Relaxed point defects in SiCu2SeS2 (Cmc21)

Each is one defect in a periodic cell, named by the atoms that it adds and removes. Nearby atoms may have rearranged, and its site needn't be the most stable one. Unless it was free, the lattice is the bulk crystal's, which may come from another functional.

One interstitial H atom (Cu24HS24Se12Si12, charge +1), loosely relaxed in HSE06:
73
Lattice="-11.0413 0 0 -5.5207 9.7244 0 0 0 -12.4163" pbc="T T T"
Si -11.223 1.093 -12.341
Si -5.519 4.442 -12.323
Si -11.022 7.596 -12.313
H -8.571 1.399 -12.23
S -3.752 5.384 -11.758
S -9.271 8.576 -11.753
S -1.871 2.115 -11.733
S -9.493 2.237 -11.674
S -7.296 5.369 -11.737
S -12.805 8.55 -11.736
Se -5.493 2.278 -11.511
Se -11.075 5.426 -11.544
Se -5.509 8.691 -11.543
Cu -7.442 5.493 -9.458
Cu -3.653 5.504 -9.486
Cu -12.962 8.726 -9.459
Cu -9.182 8.738 -9.483
Cu -1.939 2.239 -9.442
Cu -9.156 2.263 -9.403
Si -5.535 2.11 -9.161
Si -11.069 5.34 -9.181
Si -5.548 8.588 -9.17
S -7.316 1.145 -8.658
S -12.846 4.39 -8.655
S -14.809 7.63 -8.655
S -7.325 7.642 -8.653
S -3.775 1.131 -8.631
S -9.285 4.401 -8.629
Se -11.067 1.051 -8.431
Se -5.531 4.301 -8.445
Se -11.053 7.528 -8.448
Cu -7.418 1.008 -6.383
Cu -3.618 1.005 -6.356
Cu -12.934 4.242 -6.389
Cu -14.664 7.497 -6.381
Cu -7.414 7.487 -6.386
Cu -9.142 4.244 -6.349
Si -11.047 1.163 -6.071
Si -5.521 4.416 -6.092
Si -11.043 7.642 -6.091
S -3.742 5.356 -5.556
S -12.823 8.599 -5.561
S -9.268 2.102 -5.522
S -1.784 2.118 -5.542
S -7.303 5.36 -5.549
S -9.268 8.586 -5.547
Se -5.53 2.22 -5.362
Se -11.056 5.451 -5.347
Se -5.536 8.693 -5.35
Cu -1.924 2.266 -3.28
Cu -7.433 5.511 -3.287
Cu -3.641 5.51 -3.294
Cu -12.953 8.727 -3.303
Cu -9.173 8.738 -3.285
Cu -9.175 2.276 -3.245
Si -5.519 2.129 -3.02
Si -11.063 5.343 -3.001
Si -5.545 8.574 -3.004
S -7.29 1.154 -2.466
S -3.761 1.151 -2.457
S -14.798 7.643 -2.462
S -12.836 4.398 -2.443
S -9.272 4.405 -2.449
S -7.317 7.644 -2.434
Se -5.53 4.311 -2.251
Se -11.06 1.053 -2.241
Se -11.052 7.526 -2.243
Cu -6.721 0.705 -0.37
Cu -3.695 0.981 -0.2
Cu -12.964 4.247 -0.188
Cu -9.142 4.36 -0.191
Cu -14.651 7.498 -0.214
Cu -7.401 7.492 -0.17

One interstitial H atom (Cu24HS24Se12Si12, atomic moments summing to 0.8 μB), loosely relaxed in HSE06:
73
Lattice="-11.0413 0 0 -5.5207 9.7244 0 0 0 -12.4163" pbc="T T T"
Si -11.051 1.132 -12.295
Si -5.493 4.39 -12.307
Si -11.017 7.634 -12.308
S -9.23 2.06 -11.808
S -7.281 5.332 -11.764
S -3.717 5.338 -11.766
S -9.249 8.585 -11.753
S -1.768 2.089 -11.701
S -12.79 8.574 -11.721
Se -5.512 2.205 -11.561
Se -11.004 5.431 -11.614
Se -5.505 8.674 -11.55
H -10.764 3.441 -10.021
Cu -9.29 2.553 -9.566
Cu -7.337 5.523 -9.503
Cu -3.606 5.491 -9.499
Cu -9.288 8.62 -9.473
Cu -2.079 2.18 -9.385
Cu -12.907 8.72 -9.408
Si -10.973 4.913 -9.325
Si -5.593 2.105 -9.21
Si -5.534 8.574 -9.191
S -7.441 1.227 -8.738
S -14.8 7.618 -8.652
S -7.32 7.647 -8.657
S -3.893 1.039 -8.634
S -12.861 4.322 -8.611
Se -11.096 7.32 -8.494
Se -11.092 1.03 -8.427
Se -5.478 4.277 -8.434
S -9.088 4.519 -8.435
Cu -7.454 0.994 -6.475
Cu -3.64 0.976 -6.364
Cu -14.641 7.484 -6.377
Cu -7.396 7.473 -6.389
Cu -12.922 4.216 -6.344
Cu -9.114 4.242 -6.194
Si -11.038 7.612 -6.199
Si -11.059 1.131 -6.077
Si -5.496 4.388 -6.073
S -9.272 8.547 -5.575
S -12.792 8.6 -5.598
S -9.277 2.064 -5.521
S -1.799 2.073 -5.532
S -3.725 5.341 -5.536
S -7.247 5.365 -5.496
Se -5.551 2.193 -5.357
Se -11.065 5.447 -5.339
Se -5.518 8.67 -5.339
Cu -1.924 2.238 -3.263
Cu -3.631 5.501 -3.264
Cu -12.944 8.72 -3.338
Cu -9.179 8.727 -3.316
Cu -9.166 2.232 -3.248
Cu -7.411 5.506 -3.223
Si -5.534 2.087 -3.001
Si -11.054 5.342 -2.997
Si -5.528 8.573 -2.983
S -7.301 1.126 -2.458
S -9.27 4.38 -2.474
S -3.762 1.129 -2.445
S -12.82 4.379 -2.44
S -14.781 7.638 -2.441
S -7.312 7.649 -2.431
Se -11.048 7.529 -2.251
Se -11.056 1.038 -2.23
Se -5.51 4.276 -2.242
Cu -7.359 0.945 -0.198
Cu -3.592 1.003 -0.173
Cu -12.899 4.205 -0.17
Cu -9.118 4.228 -0.213
Cu -14.622 7.494 -0.169
Cu -7.397 7.477 -0.159

One interstitial H atom (Cu24HS24Se12Si12, charge -1), loosely relaxed in HSE06:
73
Lattice="-11.0413 0 0 -5.5207 9.7244 0 0 0 -12.4163" pbc="T T T"
Si -11.037 1.185 -12.269
Si -5.512 4.409 -12.276
Si -11.039 7.699 -12.331
S -3.732 5.356 -11.75
S -9.253 2.12 -11.721
S -1.787 2.124 -11.736
S -7.296 5.36 -11.748
Se -11.045 5.522 -11.663
S -12.815 8.633 -11.741
S -9.264 8.624 -11.745
Se -5.526 2.223 -11.528
Se -5.524 8.715 -11.536
H -11.028 3.446 -10.289
Si -11.036 4.684 -9.456
Cu -7.406 5.495 -9.47
Cu -3.667 5.504 -9.473
Cu -9.042 2.23 -9.411
Cu -2.015 2.249 -9.432
Cu -12.834 8.613 -9.439
Cu -9.295 8.628 -9.445
Si -5.523 2.057 -9.164
Si -5.532 8.589 -9.178
S -14.793 7.635 -8.65
S -7.311 7.641 -8.657
S -7.262 1.056 -8.634
S -3.773 1.062 -8.642
S -12.917 4.374 -8.558
S -9.16 4.354 -8.543
Se -11.051 7.276 -8.472
Se -11.041 1.056 -8.439
Se -5.519 4.254 -8.422
Cu -7.401 0.985 -6.361
Cu -3.605 0.988 -6.372
Cu -14.653 7.491 -6.38
Cu -7.409 7.473 -6.396
Cu -12.914 4.248 -6.304
Cu -9.131 4.261 -6.287
Si -11.039 7.636 -6.227
Si -11.034 1.151 -6.089
Si -5.51 4.398 -6.072
S -12.805 8.575 -5.561
S -9.272 8.567 -5.573
S -9.259 2.086 -5.526
S -1.772 2.09 -5.526
S -7.272 5.36 -5.503
S -3.747 5.356 -5.518
Se -5.518 2.206 -5.335
Se -11.039 5.471 -5.339
Se -5.525 8.689 -5.334
Cu -9.166 2.264 -3.258
Cu -1.908 2.251 -3.253
Cu -12.95 8.739 -3.305
Cu -9.162 8.752 -3.318
Cu -7.423 5.513 -3.231
Cu -3.652 5.526 -3.245
Si -5.529 2.106 -2.984
Si -11.051 5.372 -3.01
Si -5.53 8.602 -2.98
S -12.824 4.407 -2.462
S -9.278 4.402 -2.452
S -3.755 1.149 -2.435
S -7.302 1.157 -2.44
S -14.793 7.657 -2.424
S -7.308 7.663 -2.427
Se -11.042 7.567 -2.27
Se -11.042 1.064 -2.216
Se -5.52 4.29 -2.217
Cu -7.407 1.023 -0.173
Cu -3.615 1.03 -0.16
Cu -12.902 4.253 -0.193
Cu -9.149 4.261 -0.173
Cu -14.647 7.512 -0.142
Cu -7.411 7.505 -0.148
